Relaxed structures from a DFT study of a regular O atom near the interface of amorphous Al2O3 on amorphous InGa3Zn2O8

They can include metastable forms and reference structures, such as a clean host or a free molecule. Learned potentials proposed many of the starting structures, and made any amorphous part.

A reaction's end (Al52Ga30HIn10O158Zn20, charge +1), relaxed in HSE06:
271
Lattice="11 0 0 0 11 0 0 0 25.3497" pbc="T T T"
Ga 8.358 3.89 0.21
O 7.843 9.353 0.222
O 0.258 9.886 0.265
In 2.53 3.888 0.396
Zn 7.458 0.28 0.667
Zn 3.587 0.674 0.656
O 5.628 7.19 0.742
Ga 5.545 5.24 0.941
Ga 9.564 9.072 0.907
Ga 3.417 7.318 0.981
O 3.685 5.456 1.121
O 5.791 3.176 1.199
O 8.926 5.444 1.159
In 10.953 6.163 1.206
O 1.492 7.699 1.168
O 8.983 2.82 1.597
Zn 10.929 2.866 1.629
O 0.343 0.978 1.715
O 2.965 2.295 1.669
O 3.271 10.132 1.755
Zn 1.436 9.677 1.857
O 6.257 0.341 2.206
O 8.953 10.508 2.161
O 0.728 4.462 2.333
O 9.85 7.768 2.295
Ga 6.036 2.09 2.616
O 3.908 7.814 2.75
O 5.978 5.507 2.791
Zn 8.282 6.402 2.761
Ga 10.287 0.364 3.087
Zn 8.652 3.681 3.235
O 7.239 7.977 3.187
Ga 5.588 7.284 3.314
Ga 2.806 2.007 3.447
Ga 3.823 9.88 3.467
In 7.255 9.995 3.473
O 0.358 9.812 3.565
O 7.282 2.436 3.939
O 4.636 2.545 3.855
Zn 4.748 4.577 3.888
O 0.952 6.699 3.873
Ga 10.72 8.046 3.901
Ga 1.242 4.799 4.068
O 2.85 0.359 4.16
O 9.999 1.738 4.315
O 8.689 5.215 4.301
Zn 2.798 7.114 4.291
O 5.382 9.737 4.418
O 1.728 2.928 4.578
O 3.081 5.174 4.671
O 2.885 8.91 5.012
O 8.539 10.608 5.035
O 5.053 7.203 5.146
Zn 1.535 10.345 5.092
Ga 8.292 1.481 5.203
Ga 5.458 2.47 5.55
O 5.905 4.264 5.628
O 10.035 7.935 5.572
Zn 10.739 2.85 5.83
O 0.516 4.667 5.828
Ga 4.511 8.821 5.974
O 6.6 1.151 6.076
In 7.815 4.957 6.192
Zn 4.807 5.845 6.428
O 8.764 2.781 6.53
In 2.438 3.867 6.516
Zn 10.771 6.307 6.598
In 9 9.332 6.634
O 0.552 10.383 6.71
O 4.049 2.445 6.759
O 4.449 10.424 6.988
O 7.069 9.232 7.333
Ga 6.201 10.833 7.299
O 0.979 2.434 7.472
O 9.176 5.724 7.454
O 1.326 7.114 7.455
H 9.992 0.475 7.702
Zn 1.698 0.602 7.71
O 3.607 5.096 7.746
O 6.3 6.036 7.668
O 4.19 8.052 7.814
Ga 0.831 8.802 7.757
O 9.148 0.32 8.155
O 10.068 8.776 8.388
Ga 4.498 1.967 8.472
In 8.047 2.279 8.531
O 6.184 1.16 8.663
Zn 2.834 6.696 8.706
Ga 3.849 9.772 8.713
In 6.14 7.825 8.837
O 3.236 0.761 8.931
O 2 9.63 8.863
Ga 5.456 4.868 8.969
O 7.133 4.034 9.096
Ga 0.406 2.764 9.24
Zn 8.787 5.175 9.246
O 9.676 3.241 9.547
O 4.525 3.329 9.677
O 5.464 9.706 9.656
O 0.29 0.945 9.836
O 1.628 3.984 9.864
Ga 9.506 7.926 9.905
O 4.866 6.32 9.992
O 7.788 7.331 9.974
Ga 9.68 0.047 10.064
Zn 1.976 0.102 10.385
O 10.076 6.258 10.368
Zn 6.27 0.24 10.573
O 8.204 1.058 10.55
O 2.083 6.943 10.624
Ga 3.102 3.374 10.85
O 9.835 9.466 11.006
In 0.733 5.422 11.225
O 3.009 9.797 11.307
O 2.486 1.775 11.535
In 9.177 2.671 11.711
Zn 7.857 6.346 11.76
Ga 4.463 6.379 11.8
Ga 2.212 8.293 11.907
O 5.339 1.026 12.073
O 0.005 3.576 12.088
O 8.194 4.487 12.15
O 3.586 4.686 12.058
O 6.097 6.943 12.42
Zn 3.701 0.139 12.545
O 10.3 1.052 12.756
Ga 1.083 1.54 12.786
Ga 9.889 9.09 12.888
O 3.507 7.484 12.988
O 8.514 7.866 12.97
O 0.653 8.336 13.01
O 0.679 5.669 13.316
Ga 6.215 1.861 13.421
O 1.982 0.049 13.495
O 8.061 2.11 13.603
Ga 6.759 8.261 13.567
O 6.021 3.669 13.688
Zn 4.147 4.138 13.788
Al 7.838 4.116 13.843
O 6.583 10.054 13.792
Al 0.18 4.084 13.878
O 1.381 2.784 14.036
Al 0.736 7.081 14.305
O 9.74 10.042 14.45
Ga 9.456 0.951 14.568
O 9.543 4.037 14.593
O 7.516 5.629 14.8
Al 3.772 7.517 14.839
O 4.231 5.719 15.018
O 5.542 1.371 15.123
O 5.795 7.629 15.106
O 3.421 9.322 15.091
Al 2.05 10.483 15.141
O 2.127 6.829 15.29
O 10.355 7.304 15.34
Al 6.5 10.853 15.331
O 3.335 3.443 15.512
Al 5.9 5.809 15.637
Al 8.795 6.512 15.745
Al 1.52 2.522 15.811
O 0.864 4.311 15.836
O 8.091 0.393 15.908
O 10.569 1.921 15.853
Al 2.568 5.144 15.857
O 2.341 0.965 16.039
Al 9.992 9.015 15.971
O 0.73 9.662 16.031
O 8.303 8.237 16.093
Al 4.838 2.712 16.173
Al 9.854 3.571 16.376
O 5.867 4.143 16.485
O 5.785 9.812 16.532
Al 4.119 9.368 16.741
Al 6.64 8.228 16.751
O 9.055 5.194 16.933
O 8.166 2.887 16.958
O 4.104 7.653 17.005
O 6.756 6.388 17.18
Al 7.387 4.437 17.365
Al 8.056 1.225 17.475
O 2.653 5.309 17.601
O 2.966 10.212 17.641
O 4.402 1.958 17.663
O 1.639 2.585 17.753
Al 1.221 9.639 17.762
Al 2.778 1.04 17.906
Al 2.938 6.982 18.141
O 10.275 9.137 18.079
O 10.426 3.488 18.179
O 1.485 7.974 18.232
O 6.633 0.632 18.333
Al 1.286 4.347 18.346
O 9.466 0.835 18.468
Al 0.026 1.82 18.523
O 6.936 8.545 18.476
O 0.996 0.229 18.569
O 0.221 5.744 18.592
Al 9.562 5.077 18.943
Al 7.346 6.844 18.938
Al 10.847 7.451 18.949
O 7.604 4.799 19.084
O 9.094 6.882 19.071
Al 5.232 1.567 19.21
Al 9.556 10.268 19.327
Al 6.473 10.075 19.39
O 4.813 9.37 19.638
O 3.494 0.95 19.661
O 3.556 6.802 19.764
O 6.053 2.925 20.131
O 1.985 4.252 20.064
O 6.056 6.451 20.097
O 0.577 1.91 20.234
O 8.065 10.1 20.215
Al 1.085 0.162 20.462
Al 6.238 4.711 20.524
O 5.811 0.476 20.622
Al 4.999 7.847 20.621
O 2.2 9.754 20.587
O 9.875 4.709 20.664
O 0.276 7.51 20.669
Al 3.874 10.486 20.663
Al 3.036 5.506 20.816
O 10.542 10.329 20.752
Al 1.402 3.04 21.236
O 4.459 4.612 21.4
Al 6.664 1.833 21.474
Al 0.132 5.836 21.516
Al 1.818 8.156 21.519
O 6.338 8.616 21.59
O 1.885 6.256 21.913
O 3.681 8.191 21.873
Al 7.705 9.584 21.875
O 8.339 2.352 21.97
O 7.273 4.881 22.03
Al 8.965 4.225 22.137
O 2.771 2.448 22.249
O 1.092 0.409 22.26
O 0.5 3.984 22.381
O 4.004 10.935 22.473
Al 10.717 10.177 22.568
Al 4.219 3.383 22.653
O 9.189 9.058 22.7
O 7.201 0.099 22.848
O 5.707 2.447 22.843
O 9.867 6.032 22.751
Al 2.566 0.819 23.027
O 0.903 8.831 23.025
Al 6.652 5.764 23.439
Al 8.527 1.36 23.452
O 5.089 6.408 23.465
Al 9.324 7.474 23.522
Al 4.282 7.919 23.476
Al 5.467 10.806 23.502
O 10.028 0.473 23.857
O 9.325 3.772 23.936
O 7.659 7.109 24.024
Al 0.09 3.958 24.051
O 5.452 9.148 24.135
O 4.107 3.468 24.415
O 2.954 8.022 24.636
O 2.152 0.538 24.681
Al 5.765 2.59 24.76
O 6.689 4.578 24.825
Al 1.116 8.382 24.763
O 5.196 0.847 24.907
O 7.586 1.911 24.861
O 0.97 5.137 25.003
O 10.331 7.694 24.97
Al 6.638 8.179 25.039
O 0.565 2.583 25.051
Al 0.437 0.741 25.192
